Relaxed structures from a DFT study of an ordered alloy with Sn on 1 of 32 Si sites in Si (Fd-3m); neutral Si31Sn cell of symmetry I-43m, in tension along [111]

They can include metastable forms, forms that only their symmetry keeps from distorting, and reference structures, such as a clean host or a free molecule. Many lattices were held, and may come from another functional.

The crystal with its guest (Si31Sn), relaxed in r2SCAN with its tensile strain held at 1% and its other strains free:
{"group": "R3m", "cell": {"a": 15.455, "c": 9.575}, "sites": [["Si", "3a", 0, 0, 0.2676], ["Si", "9b", 0, 0.5, 0.0005], ["Si", "9b", 0.0843, 0.1686, 0.6641], ["Si", "9b", 0.0892, 0.1785, 0.9101], ["Si", "9b", 0.1671, 0.3343, 0.581], ["Si", "9b", 0.1677, 0.0838, 0.5847], ["Si", "9b", 0.1682, 0.0841, 0.3374], ["Si", "18c", 0.0003, 0.2525, 0.0001], ["Si", "18c", 0.0014, 0.25, 0.2495], ["Sn", "3a", 0, 0, 0.001]]}

The crystal with its guest (Si31Sn), relaxed in r2SCAN with its tensile strain held at 2.5% and its other strains free:
{"group": "R3m", "cell": {"a": 15.419, "c": 9.717}, "sites": [["Si", "3a", 0, 0, 0.267], ["Si", "9b", 0.0001, 0.5, 0.0012], ["Si", "9b", 0.0843, 0.1686, 0.6647], ["Si", "9b", 0.0891, 0.1783, 0.9094], ["Si", "9b", 0.1672, 0.3343, 0.5805], ["Si", "9b", 0.1677, 0.0839, 0.5841], ["Si", "9b", 0.1683, 0.0841, 0.338], ["Si", "18c", 0.0003, 0.2525, 0.0005], ["Si", "18c", 0.0014, 0.2501, 0.2489], ["Sn", "3a", 0, 0, 0.0024]]}

The crystal with its guest (Si31Sn), relaxed in r2SCAN with its tensile strain held at 5% and its other strains free:
{"group": "R3m", "cell": {"a": 15.365, "c": 9.954}, "sites": [["Si", "3a", 0, 0, 0.267], ["Si", "9b", 0.0002, 0.5001, 0.0021], ["Si", "9b", 0.0843, 0.1686, 0.6655], ["Si", "9b", 0.089, 0.1781, 0.9084], ["Si", "9b", 0.1672, 0.3343, 0.5798], ["Si", "9b", 0.1678, 0.0839, 0.5833], ["Si", "9b", 0.1685, 0.0843, 0.339], ["Si", "18c", 0.0004, 0.2524, 0.0009], ["Si", "18c", 0.0014, 0.2501, 0.2481], ["Sn", "3a", 0, 0, 0.0045]]}

The crystal with its guest (Si31Sn), relaxed in r2SCAN with its tensile strain held at 7.5% and its other strains free:
{"group": "R3m", "cell": {"a": 15.323, "c": 10.191}, "sites": [["Si", "3a", 0, 0, 0.2666], ["Si", "9b", 0.0003, 0.5001, 0.0027], ["Si", "9b", 0.0843, 0.1686, 0.6661], ["Si", "9b", 0.0889, 0.1778, 0.9076], ["Si", "9b", 0.1672, 0.3343, 0.5793], ["Si", "9b", 0.1679, 0.0839, 0.5828], ["Si", "9b", 0.1686, 0.0843, 0.3397], ["Si", "18c", 0.0005, 0.2523, 0.001], ["Si", "18c", 0.0014, 0.2501, 0.2477], ["Sn", "3a", 0, 0, 0.0064]]}

The crystal with its guest (Si31Sn), relaxed in r2SCAN with its tensile strain held at 10% and its other strains free:
{"group": "R3m", "cell": {"a": 15.29, "c": 10.428}, "sites": [["Si", "3a", 0, 0, 0.2657], ["Si", "9b", 0.0003, 0.5001, 0.0031], ["Si", "9b", 0.0842, 0.1684, 0.6664], ["Si", "9b", 0.0888, 0.1775, 0.9073], ["Si", "9b", 0.1671, 0.3342, 0.5793], ["Si", "9b", 0.168, 0.084, 0.5825], ["Si", "9b", 0.1686, 0.0843, 0.3399], ["Si", "18c", 0.0005, 0.2522, 0.0008], ["Si", "18c", 0.0015, 0.2501, 0.2478], ["Sn", "3a", 0, 0, 0.0073]]}

The crystal with its guest (Si31Sn), relaxed in r2SCAN with its tensile strain held at 12.5% and its other strains free:
{"group": "R3m", "cell": {"a": 15.265, "c": 10.665}, "sites": [["Si", "3a", 0, 0, 0.2658], ["Si", "9b", 0.0003, 0.5001, 0.0032], ["Si", "9b", 0.0842, 0.1684, 0.6664], ["Si", "9b", 0.0886, 0.1772, 0.907], ["Si", "9b", 0.1671, 0.3343, 0.5794], ["Si", "9b", 0.1679, 0.084, 0.5826], ["Si", "9b", 0.1687, 0.0843, 0.3401], ["Si", "18c", 0.0007, 0.2522, 0.0001], ["Si", "18c", 0.0015, 0.25, 0.2482], ["Sn", "3a", 0, 0, 0.0081]]}

The crystal with its guest (Si31Sn), relaxed in r2SCAN with its tensile strain held at 15% and its other strains free:
{"group": "R3m", "cell": {"a": 15.249, "c": 10.902}, "sites": [["Si", "3a", 0, 0, 0.2659], ["Si", "9b", 0.0002, 0.5001, 0.003], ["Si", "9b", 0.0843, 0.1686, 0.6659], ["Si", "9b", 0.0885, 0.177, 0.9067], ["Si", "9b", 0.1672, 0.3344, 0.5797], ["Si", "9b", 0.1678, 0.0839, 0.5833], ["Si", "9b", 0.1686, 0.0843, 0.3403], ["Si", "18c", 0.0008, 0.2521, 0.999], ["Si", "18c", 0.0015, 0.2499, 0.2492], ["Sn", "3a", 0, 0, 0.0085]]}

The crystal with its guest (Si31Sn), relaxed in r2SCAN with its tensile strain held at 20% and its other strains free:
{"group": "R3m", "cell": {"a": 15.209, "c": 11.376}, "sites": [["Si", "3a", 0, 0, 0.2669], ["Si", "9b", 0.0004, 0.5002, 0.0024], ["Si", "9b", 0.0841, 0.1682, 0.6647], ["Si", "9b", 0.0883, 0.1766, 0.9057], ["Si", "9b", 0.1671, 0.3341, 0.5806], ["Si", "9b", 0.168, 0.084, 0.5851], ["Si", "9b", 0.1685, 0.0843, 0.3405], ["Si", "18c", 0.0008, 0.2515, 0.9952], ["Si", "18c", 0.0013, 0.2494, 0.2527], ["Sn", "3a", 0, 0, 0.0085]]}

The crystal with its guest (Si31Sn), relaxed in r2SCAN with its tensile strain held at 22.5% and its other strains free:
{"group": "R3m", "cell": {"a": 15.217, "c": 11.613}, "sites": [["Si", "3a", 0, 0, 0.3166], ["Si", "9b", 0.0011, 0.5006, 0.2331], ["Si", "9b", 0.085, 0.17, 0.6566], ["Si", "9b", 0.0887, 0.1773, 0.8694], ["Si", "9b", 0.1676, 0.3352, 0.352], ["Si", "9b", 0.1702, 0.0851, 0.5923], ["Si", "9b", 0.1711, 0.0856, 0.3771], ["Si", "18c", 0.0005, 0.2457, 0.2893], ["Si", "18c", 0.0032, 0.2509, 0.9554], ["Sn", "3a", 0, 0, 0.9733]]}

The crystal with its guest (Si31Sn), relaxed in r2SCAN with its tensile strain held at 17.5% and its other strains free:
{"group": "R3m", "cell": {"a": 15.225, "c": 11.139}, "sites": [["Si", "3a", 0, 0, 0.2662], ["Si", "9b", 0.0003, 0.5002, 0.003], ["Si", "9b", 0.0842, 0.1684, 0.6658], ["Si", "9b", 0.0884, 0.1769, 0.906], ["Si", "9b", 0.1671, 0.3341, 0.58], ["Si", "9b", 0.1679, 0.0839, 0.5844], ["Si", "9b", 0.1686, 0.0843, 0.3402], ["Si", "18c", 0.0008, 0.2518, 0.9972], ["Si", "18c", 0.0014, 0.2497, 0.2507], ["Sn", "3a", 0, 0, 0.0084]]}

The crystal with its guest (Si31Sn), relaxed in PBEsol with its tensile strain held at 1% and its other strains free:
{"group": "R3m", "cell": {"a": 15.438, "c": 9.566}, "sites": [["Si", "3a", 0, 0, 0.2676], ["Si", "9b", 0, 0.5, 0.0006], ["Si", "9b", 0.0843, 0.1685, 0.664], ["Si", "9b", 0.0893, 0.1785, 0.9101], ["Si", "9b", 0.1672, 0.3343, 0.581], ["Si", "9b", 0.1677, 0.0838, 0.5847], ["Si", "9b", 0.1683, 0.0841, 0.3374], ["Si", "18c", 0.0002, 0.2525, 0.0002], ["Si", "18c", 0.0014, 0.25, 0.2495], ["Sn", "3a", 0, 0, 0.001]]}

The crystal with its guest (Si31Sn), relaxed in PBEsol with its tensile strain held at 2.5% and its other strains free:
{"group": "R3m", "cell": {"a": 15.398, "c": 9.708}, "sites": [["Si", "3a", 0, 0, 0.2671], ["Si", "9b", 0.0001, 0.5, 0.0014], ["Si", "9b", 0.0843, 0.1685, 0.6646], ["Si", "9b", 0.0892, 0.1783, 0.9093], ["Si", "9b", 0.1672, 0.3343, 0.5804], ["Si", "9b", 0.1678, 0.0839, 0.584], ["Si", "9b", 0.1684, 0.0842, 0.3381], ["Si", "18c", 0.0003, 0.2525, 0.0007], ["Si", "18c", 0.0014, 0.2501, 0.2488], ["Sn", "3a", 0, 0, 0.0026]]}

The crystal with its guest (Si31Sn), relaxed in PBEsol with its tensile strain held at 5% and its other strains free:
{"group": "R3m", "cell": {"a": 15.336, "c": 9.945}, "sites": [["Si", "3a", 0, 0, 0.2671], ["Si", "9b", 0.0002, 0.5001, 0.0025], ["Si", "9b", 0.0843, 0.1685, 0.6655], ["Si", "9b", 0.089, 0.178, 0.9081], ["Si", "9b", 0.1672, 0.3344, 0.5797], ["Si", "9b", 0.1679, 0.084, 0.583], ["Si", "9b", 0.1688, 0.0844, 0.3391], ["Si", "18c", 0.0004, 0.2524, 0.0012], ["Si", "18c", 0.0015, 0.2501, 0.2477], ["Sn", "3a", 0, 0, 0.005]]}

The crystal with its guest (Si31Sn), relaxed in PBEsol with its tensile strain held at 7.5% and its other strains free:
{"group": "R3m", "cell": {"a": 15.286, "c": 10.182}, "sites": [["Si", "3a", 0, 0, 0.2653], ["Si", "9b", 0.0002, 0.5001, 0.0034], ["Si", "9b", 0.0842, 0.1685, 0.6662], ["Si", "9b", 0.0889, 0.1777, 0.9074], ["Si", "9b", 0.1672, 0.3344, 0.5794], ["Si", "9b", 0.168, 0.084, 0.5823], ["Si", "9b", 0.1688, 0.0844, 0.3397], ["Si", "18c", 0.0005, 0.2524, 0.0015], ["Si", "18c", 0.0016, 0.2502, 0.2473], ["Sn", "3a", 0, 0, 0.0062]]}

The crystal with its guest (Si31Sn), relaxed in PBEsol with its tensile strain held at 10% and its other strains free:
{"group": "R3m", "cell": {"a": 15.239, "c": 10.418}, "sites": [["Si", "3a", 0, 0, 0.2649], ["Si", "9b", 0.0002, 0.5001, 0.004], ["Si", "9b", 0.0842, 0.1684, 0.6669], ["Si", "9b", 0.0888, 0.1776, 0.9069], ["Si", "9b", 0.1672, 0.3343, 0.5791], ["Si", "9b", 0.168, 0.084, 0.5818], ["Si", "9b", 0.1689, 0.0845, 0.3403], ["Si", "18c", 0.0006, 0.2523, 0.0015], ["Si", "18c", 0.0016, 0.2501, 0.247], ["Sn", "3a", 0, 0, 0.007]]}

The crystal with its guest (Si31Sn), relaxed in PBEsol with its tensile strain held at 12.5% and its other strains free:
{"group": "R3m", "cell": {"a": 15.198, "c": 10.655}, "sites": [["Si", "3a", 0, 0, 0.2659], ["Si", "9b", 0.0003, 0.5002, 0.0042], ["Si", "9b", 0.0842, 0.1684, 0.6669], ["Si", "9b", 0.0887, 0.1773, 0.906], ["Si", "9b", 0.1672, 0.3344, 0.5788], ["Si", "9b", 0.1681, 0.084, 0.5818], ["Si", "9b", 0.1692, 0.0846, 0.3409], ["Si", "18c", 0.0007, 0.2522, 0.0012], ["Si", "18c", 0.0015, 0.25, 0.247], ["Sn", "3a", 0, 0, 0.0095]]}

The crystal with its guest (Si31Sn), relaxed in PBEsol with its tensile strain held at 15% and its other strains free:
{"group": "R3m", "cell": {"a": 15.171, "c": 10.892}, "sites": [["Si", "3a", 0, 0, 0.2659], ["Si", "9b", 0.0003, 0.5002, 0.0041], ["Si", "9b", 0.0842, 0.1683, 0.6666], ["Si", "9b", 0.0885, 0.1771, 0.9056], ["Si", "9b", 0.1672, 0.3345, 0.579], ["Si", "9b", 0.1681, 0.084, 0.5822], ["Si", "9b", 0.1692, 0.0846, 0.3411], ["Si", "18c", 0.0008, 0.252, 0.0004], ["Si", "18c", 0.0014, 0.2499, 0.2477], ["Sn", "3a", 0, 0, 0.01]]}

The crystal with its guest (Si31Sn), relaxed in PBEsol with its tensile strain held at 20% and its other strains free:
{"group": "R3m", "cell": {"a": 15.112, "c": 11.366}, "sites": [["Si", "3a", 0, 0, 0.2663], ["Si", "9b", 0.0003, 0.5002, 0.0037], ["Si", "9b", 0.0842, 0.1684, 0.6653], ["Si", "9b", 0.0884, 0.1768, 0.9045], ["Si", "9b", 0.1673, 0.3345, 0.5796], ["Si", "9b", 0.1682, 0.0841, 0.5839], ["Si", "9b", 0.1691, 0.0846, 0.3415], ["Si", "18c", 0.0008, 0.2515, 0.9972], ["Si", "18c", 0.0013, 0.2494, 0.2509], ["Sn", "3a", 0, 0, 0.0097]]}

The crystal with its guest (Si31Sn), relaxed in PBEsol with its tensile strain held at 22.5% and its other strains free:
{"group": "R3m", "cell": {"a": 15.075, "c": 11.602}, "sites": [["Si", "3a", 0, 0, 0.268], ["Si", "9b", 0.0003, 0.5002, 0.0041], ["Si", "9b", 0.0842, 0.1684, 0.6648], ["Si", "9b", 0.0883, 0.1767, 0.9029], ["Si", "9b", 0.1672, 0.3343, 0.5794], ["Si", "9b", 0.1683, 0.0841, 0.5851], ["Si", "9b", 0.1691, 0.0846, 0.3427], ["Si", "18c", 0.0007, 0.2509, 0.9947], ["Si", "18c", 0.0012, 0.2489, 0.2528], ["Sn", "3a", 0, 0, 0.0096]]}

The crystal with its guest (Si31Sn), relaxed in PBEsol with its tensile strain held at 17.5% and its other strains free:
{"group": "R3m", "cell": {"a": 15.141, "c": 11.129}, "sites": [["Si", "3a", 0, 0, 0.2661], ["Si", "9b", 0.0004, 0.5002, 0.0042], ["Si", "9b", 0.0842, 0.1683, 0.6665], ["Si", "9b", 0.0885, 0.177, 0.9048], ["Si", "9b", 0.1672, 0.3343, 0.5791], ["Si", "9b", 0.1681, 0.084, 0.5832], ["Si", "9b", 0.1692, 0.0846, 0.3412], ["Si", "18c", 0.0008, 0.2518, 0.9988], ["Si", "18c", 0.0014, 0.2497, 0.249], ["Sn", "3a", 0, 0, 0.0098]]}

The crystal with its guest (Si31Sn), relaxed in RPBE with its tensile strain held at 1% and its other strains free:
{"group": "R3m", "cell": {"a": 15.626, "c": 9.68}, "sites": [["Si", "3a", 0, 0, 0.268], ["Si", "9b", 0, 0.5, 0.0005], ["Si", "9b", 0.0843, 0.1687, 0.664], ["Si", "9b", 0.0894, 0.1788, 0.91], ["Si", "9b", 0.1671, 0.3343, 0.581], ["Si", "9b", 0.1677, 0.0838, 0.5848], ["Si", "9b", 0.1682, 0.0841, 0.3375], ["Si", "18c", 0.0003, 0.2526, 0], ["Si", "18c", 0.0014, 0.2501, 0.2496], ["Sn", "3a", 0, 0, 0.0009]]}

The crystal with its guest (Si31Sn), relaxed in RPBE with its tensile strain held at 2.5% and its other strains free:
{"group": "R3m", "cell": {"a": 15.591, "c": 9.824}, "sites": [["Si", "3a", 0, 0, 0.2674], ["Si", "9b", 0.0001, 0.5, 0.0012], ["Si", "9b", 0.0843, 0.1687, 0.6646], ["Si", "9b", 0.0893, 0.1786, 0.9093], ["Si", "9b", 0.1672, 0.3343, 0.5805], ["Si", "9b", 0.1678, 0.0839, 0.5841], ["Si", "9b", 0.1683, 0.0841, 0.3381], ["Si", "18c", 0.0004, 0.2526, 0.0004], ["Si", "18c", 0.0015, 0.2501, 0.249], ["Sn", "3a", 0, 0, 0.0023]]}

The crystal with its guest (Si31Sn), relaxed in RPBE with its tensile strain held at 5% and its other strains free:
{"group": "R3m", "cell": {"a": 15.54, "c": 10.063}, "sites": [["Si", "3a", 0, 0, 0.2673], ["Si", "9b", 0.0002, 0.5001, 0.002], ["Si", "9b", 0.0844, 0.1687, 0.6654], ["Si", "9b", 0.0892, 0.1784, 0.9083], ["Si", "9b", 0.1672, 0.3344, 0.5798], ["Si", "9b", 0.1679, 0.0839, 0.5834], ["Si", "9b", 0.1685, 0.0842, 0.3391], ["Si", "18c", 0.0005, 0.2525, 0.0008], ["Si", "18c", 0.0014, 0.2501, 0.2483], ["Sn", "3a", 0, 0, 0.0043]]}

The crystal with its guest (Si31Sn), relaxed in RPBE with its tensile strain held at 7.5% and its other strains free:
{"group": "R3m", "cell": {"a": 15.501, "c": 10.303}, "sites": [["Si", "3a", 0, 0, 0.2657], ["Si", "9b", 0.0001, 0.5001, 0.0028], ["Si", "9b", 0.0843, 0.1686, 0.666], ["Si", "9b", 0.0891, 0.1781, 0.9077], ["Si", "9b", 0.1672, 0.3343, 0.5796], ["Si", "9b", 0.1679, 0.084, 0.5828], ["Si", "9b", 0.1684, 0.0842, 0.3395], ["Si", "18c", 0.0006, 0.2524, 0.0009], ["Si", "18c", 0.0015, 0.2501, 0.2481], ["Sn", "3a", 0, 0, 0.0051]]}

The crystal with its guest (Si31Sn), relaxed in RPBE with its tensile strain held at 10% and its other strains free:
{"group": "R3m", "cell": {"a": 15.471, "c": 10.542}, "sites": [["Si", "3a", 0, 0, 0.2656], ["Si", "9b", 0.0002, 0.5001, 0.0031], ["Si", "9b", 0.0843, 0.1686, 0.6664], ["Si", "9b", 0.089, 0.178, 0.9074], ["Si", "9b", 0.1672, 0.3343, 0.5795], ["Si", "9b", 0.1679, 0.084, 0.5827], ["Si", "9b", 0.1685, 0.0842, 0.3399], ["Si", "18c", 0.0006, 0.2524, 0.0006], ["Si", "18c", 0.0016, 0.25, 0.248], ["Sn", "3a", 0, 0, 0.0061]]}

The crystal with its guest (Si31Sn), relaxed in RPBE with its tensile strain held at 12.5% and its other strains free:
{"group": "R3m", "cell": {"a": 15.451, "c": 10.782}, "sites": [["Si", "3a", 0, 0, 0.2665], ["Si", "9b", 0.0003, 0.5001, 0.0028], ["Si", "9b", 0.0843, 0.1687, 0.666], ["Si", "9b", 0.0888, 0.1776, 0.9068], ["Si", "9b", 0.1672, 0.3344, 0.5794], ["Si", "9b", 0.1679, 0.084, 0.5831], ["Si", "9b", 0.1686, 0.0843, 0.3402], ["Si", "18c", 0.0007, 0.2522, 0.9999], ["Si", "18c", 0.0015, 0.25, 0.2486], ["Sn", "3a", 0, 0, 0.0078]]}

The crystal with its guest (Si31Sn), relaxed in RPBE with its tensile strain held at 15% and its other strains free:
{"group": "R3m", "cell": {"a": 15.432, "c": 11.022}, "sites": [["Si", "3a", 0, 0, 0.2662], ["Si", "9b", 0.0003, 0.5001, 0.0028], ["Si", "9b", 0.0843, 0.1686, 0.6656], ["Si", "9b", 0.0887, 0.1775, 0.9065], ["Si", "9b", 0.1672, 0.3344, 0.5798], ["Si", "9b", 0.1679, 0.084, 0.5834], ["Si", "9b", 0.1686, 0.0843, 0.3402], ["Si", "18c", 0.0008, 0.2521, 0.9989], ["Si", "18c", 0.0015, 0.2499, 0.2496], ["Sn", "3a", 0, 0, 0.0077]]}

The crystal with its guest (Si31Sn), relaxed in RPBE with its tensile strain held at 20% and its other strains free:
{"group": "R3m", "cell": {"a": 15.388, "c": 11.501}, "sites": [["Si", "3a", 0, 0, 0.2676], ["Si", "9b", 0.0002, 0.5001, 0.0023], ["Si", "9b", 0.0842, 0.1685, 0.6644], ["Si", "9b", 0.0886, 0.1772, 0.9053], ["Si", "9b", 0.1672, 0.3343, 0.5806], ["Si", "9b", 0.1679, 0.0839, 0.5853], ["Si", "9b", 0.1685, 0.0843, 0.3406], ["Si", "18c", 0.0009, 0.2516, 0.9948], ["Si", "18c", 0.0014, 0.2493, 0.2534], ["Sn", "3a", 0, 0, 0.0076]]}

The crystal with its guest (Si31Sn), relaxed in RPBE with its tensile strain held at 22.5% and its other strains free:
{"group": "R3m", "cell": {"a": 15.388, "c": 11.74}, "sites": [["Si", "3a", 0, 0, 0.3161], ["Si", "9b", 0.0008, 0.5004, 0.2326], ["Si", "9b", 0.0851, 0.1703, 0.6561], ["Si", "9b", 0.0888, 0.1776, 0.8685], ["Si", "9b", 0.1676, 0.3351, 0.3524], ["Si", "9b", 0.1702, 0.0851, 0.5928], ["Si", "9b", 0.1709, 0.0854, 0.3779], ["Si", "18c", 0.0004, 0.2455, 0.2902], ["Si", "18c", 0.0034, 0.2511, 0.9548], ["Sn", "3a", 0, 0, 0.9734]]}

The crystal with its guest (Si31Sn), relaxed in RPBE with its tensile strain held at 17.5% and its other strains free:
{"group": "R3m", "cell": {"a": 15.407, "c": 11.261}, "sites": [["Si", "3a", 0, 0, 0.2667], ["Si", "9b", 0.0003, 0.5002, 0.0029], ["Si", "9b", 0.0843, 0.1686, 0.6655], ["Si", "9b", 0.0887, 0.1774, 0.9056], ["Si", "9b", 0.1671, 0.3343, 0.58], ["Si", "9b", 0.1679, 0.0839, 0.5847], ["Si", "9b", 0.1686, 0.0843, 0.3403], ["Si", "18c", 0.0009, 0.2519, 0.9969], ["Si", "18c", 0.0015, 0.2496, 0.2512], ["Sn", "3a", 0, 0, 0.0075]]}
